Relaxed crystal structures

Cd4BeSe5 (I-4), relaxed in r2SCAN:
{"group": "I-4", "cell": {"a": 9.34, "c": 5.956}, "sites": [["Cd", "8g", 0.1037, 0.2906, 0.4996], ["Be", "2a", 0, 0, 0], ["Se", "2c", 0, 0.5, 0.25], ["Se", "8g", 0.085, 0.82, 0.7839]]}

Cd4BeSe5 (I-4), relaxed in LDA:
{"group": "I-4", "cell": {"a": 9.158, "c": 5.833}, "sites": [["Cd", "8g", 0.1034, 0.2905, 0.4996], ["Be", "2a", 0, 0, 0], ["Se", "2c", 0, 0.5, 0.25], ["Se", "8g", 0.0853, 0.8196, 0.7841]]}

Mg3ZnSe4 (I-42m), relaxed in r2SCAN:
{"group": "I-42m", "cell": {"a": 5.882, "c": 11.745}, "sites": [["Zn", "2a", 0, 0, 0], ["Mg", "2b", 0, 0, 0.5], ["Mg", "4d", 0, 0.5, 0.25], ["Se", "8i", 0.2423, 0.2423, 0.1219]]}

Zn3BeSe4 (P-43m), relaxed in LDA:
{"group": "P-43m", "cell": {"a": 5.447}, "sites": [["Zn", "3c", 0, 0.5, 0.5], ["Be", "1a", 0, 0, 0], ["Se", "4e", 0.2367, 0.2367, 0.2367]]}

Zn3BeSe4 (I-42m), relaxed in LDA:
{"group": "I-42m", "cell": {"a": 5.447, "c": 10.865}, "sites": [["Be", "2a", 0, 0, 0], ["Zn", "2b", 0, 0, 0.5], ["Zn", "4d", 0, 0.5, 0.25], ["Se", "8i", 0.2341, 0.2341, 0.1184]]}
